Relaxed structures: Pt11Al5

In Pt11Al5, one Pt atom in 22 (site 1 of 7) was replaced by Zn, Pd or Ir. All runs used one cell of 32 atoms, in which the atoms and the lattice relaxed.

Pt11Al5 (P2/m), relaxed in r2SCAN:
{"group": "P2/m", "cell": {"a": 5.47, "b": 3.912, "c": 10.952, "beta": 92.31}, "sites": [["Al", "1g", 0.5, 0, 0.5], ["Al", "2n", 0.2004, 0.5, 0.6371], ["Al", "2n", 0.2614, 0.5, 0.1242], ["Pt", "1a", 0, 0, 0], ["Pt", "1c", 0, 0, 0.5], ["Pt", "1d", 0.5, 0, 0], ["Pt", "2m", 0.038, 0, 0.2487], ["Pt", "2m", 0.4651, 0, 0.7336], ["Pt", "2n", 0.2495, 0.5, 0.8735], ["Pt", "2n", 0.2901, 0.5, 0.3969]]}

Pt11Al5 (P2/m), relaxed in PBEsol:
{"group": "P2/m", "cell": {"a": 5.451, "b": 3.899, "c": 10.906, "beta": 92.33}, "sites": [["Al", "1g", 0.5, 0, 0.5], ["Al", "2n", 0.2022, 0.5, 0.6371], ["Al", "2n", 0.262, 0.5, 0.1251], ["Pt", "1a", 0, 0, 0], ["Pt", "1c", 0, 0, 0.5], ["Pt", "1d", 0.5, 0, 0], ["Pt", "2m", 0.0353, 0, 0.2492], ["Pt", "2m", 0.4678, 0, 0.7358], ["Pt", "2n", 0.2475, 0.5, 0.8741], ["Pt", "2n", 0.2894, 0.5, 0.3956]]}

Zn substituting for Pt (site 1 of 7) in Pt11Al5 (P2/m), 1 in 22, relaxed in r2SCAN:
{"group": "C2/m", "cell": {"a": 10.894, "b": 7.905, "c": 12.014, "beta": 115.6}, "sites": [["Al", "2c", 0, 0, 0.5], ["Al", "2d", 0, 0.5, 0.5], ["Al", "8j", 0.0761, 0.2634, 0.872], ["Al", "8j", 0.222, 0.2503, 0.6374], ["Pt", "2b", 0, 0.5, 0], ["Pt", "4i", 0.0896, 0, 0.2373], ["Pt", "4i", 0.1, 0.5, 0.2484], ["Pt", "4i", 0.14, 0, 0.7293], ["Pt", "4i", 0.1428, 0.5, 0.7357], ["Pt", "4i", 0.235, 0, 0.9902], ["Pt", "4i", 0.2497, 0.5, 0.5036], ["Pt", "8j", 0.0516, 0.2504, 0.3949], ["Pt", "8j", 0.1801, 0.249, 0.1229], ["Zn", "2a", 0, 0, 0]]}

Zn substituting for Pt (site 1 of 7) in Pt11Al5 (P2/m), 1 in 22, relaxed in PBEsol:
{"group": "C2/m", "cell": {"a": 10.862, "b": 7.871, "c": 11.968, "beta": 115.54}, "sites": [["Al", "2c", 0, 0, 0.5], ["Al", "2d", 0, 0.5, 0.5], ["Al", "8j", 0.0749, 0.2617, 0.8715], ["Al", "8j", 0.2207, 0.2502, 0.6375], ["Pt", "2b", 0, 0.5, 0], ["Pt", "4i", 0.093, 0, 0.239], ["Pt", "4i", 0.1021, 0.5, 0.2487], ["Pt", "4i", 0.1389, 0, 0.7318], ["Pt", "4i", 0.1418, 0.5, 0.7374], ["Pt", "4i", 0.237, 0, 0.9917], ["Pt", "4i", 0.2498, 0.5, 0.5031], ["Pt", "8j", 0.0518, 0.2504, 0.3939], ["Pt", "8j", 0.1797, 0.2491, 0.1226], ["Zn", "2a", 0, 0, 0]]}

Pd substituting for Pt (site 1 of 7) in Pt11Al5 (P2/m), 1 in 22, relaxed in r2SCAN:
{"group": "C2/m", "cell": {"a": 10.932, "b": 7.831, "c": 12.041, "beta": 114.79}, "sites": [["Al", "2c", 0, 0, 0.5], ["Al", "2d", 0, 0.5, 0.5], ["Al", "8j", 0.0691, 0.2506, 0.8758], ["Al", "8j", 0.2188, 0.2502, 0.6372], ["Pd", "2a", 0, 0, 0], ["Pt", "2b", 0, 0.5, 0], ["Pt", "4i", 0.1038, 0, 0.2477], ["Pt", "4i", 0.1044, 0.5, 0.2483], ["Pt", "4i", 0.1347, 0, 0.7329], ["Pt", "4i", 0.1355, 0.5, 0.7341], ["Pt", "4i", 0.2486, 0, 0.999], ["Pt", "4i", 0.2499, 0.5, 0.4999], ["Pt", "8j", 0.0533, 0.2501, 0.3968], ["Pt", "8j", 0.1875, 0.2498, 0.1262]]}

Pd substituting for Pt (site 1 of 7) in Pt11Al5 (P2/m), 1 in 22, relaxed in PBEsol:
{"group": "C2/m", "cell": {"a": 10.895, "b": 7.801, "c": 11.987, "beta": 114.74}, "sites": [["Al", "2c", 0, 0, 0.5], ["Al", "2d", 0, 0.5, 0.5], ["Al", "8j", 0.0686, 0.2501, 0.8751], ["Al", "8j", 0.2178, 0.2502, 0.6373], ["Pd", "2a", 0, 0, 0], ["Pt", "2b", 0, 0.5, 0], ["Pt", "4i", 0.106, 0, 0.2484], ["Pt", "4i", 0.1064, 0.5, 0.2489], ["Pt", "4i", 0.1341, 0, 0.7353], ["Pt", "4i", 0.1349, 0.5, 0.7363], ["Pt", "4i", 0.2489, 0, 0.9993], ["Pt", "4i", 0.2499, 0.5, 0.4999], ["Pt", "8j", 0.053, 0.2501, 0.3955], ["Pt", "8j", 0.1864, 0.2498, 0.1256]]}

Ir substituting for Pt (site 1 of 7) in Pt11Al5 (P2/m), 1 in 22, relaxed in r2SCAN:
{"group": "C2/m", "cell": {"a": 10.927, "b": 7.807, "c": 12.032, "beta": 114.46}, "sites": [["Al", "2c", 0, 0, 0.5], ["Al", "2d", 0, 0.5, 0.5], ["Al", "8j", 0.0679, 0.2469, 0.8774], ["Al", "8j", 0.218, 0.2503, 0.6372], ["Ir", "2a", 0, 0, 0], ["Pt", "2b", 0, 0.5, 0], ["Pt", "4i", 0.1057, 0, 0.2487], ["Pt", "4i", 0.1059, 0.5, 0.2487], ["Pt", "4i", 0.1337, 0.5, 0.7344], ["Pt", "4i", 0.1343, 0, 0.7346], ["Pt", "4i", 0.2494, 0, 0.9999], ["Pt", "4i", 0.2497, 0, 0.5003], ["Pt", "8j", 0.0531, 0.2502, 0.3966], ["Pt", "8j", 0.1865, 0.2494, 0.1257]]}

Ir substituting for Pt (site 1 of 7) in Pt11Al5 (P2/m), 1 in 22, relaxed in PBEsol:
{"group": "C2/m", "cell": {"a": 10.892, "b": 7.78, "c": 11.98, "beta": 114.44}, "sites": [["Al", "2c", 0, 0, 0.5], ["Al", "2d", 0, 0.5, 0.5], ["Al", "8j", 0.0677, 0.2472, 0.8764], ["Al", "8j", 0.2171, 0.2504, 0.6372], ["Ir", "2a", 0, 0, 0], ["Pt", "2b", 0, 0.5, 0], ["Pt", "4i", 0.1074, 0, 0.2491], ["Pt", "4i", 0.1075, 0.5, 0.2491], ["Pt", "4i", 0.1332, 0.5, 0.7365], ["Pt", "4i", 0.1338, 0, 0.7366], ["Pt", "4i", 0.2495, 0, 0.9998], ["Pt", "4i", 0.2498, 0, 0.5003], ["Pt", "8j", 0.0529, 0.2502, 0.3953], ["Pt", "8j", 0.1856, 0.2494, 0.1252]]}
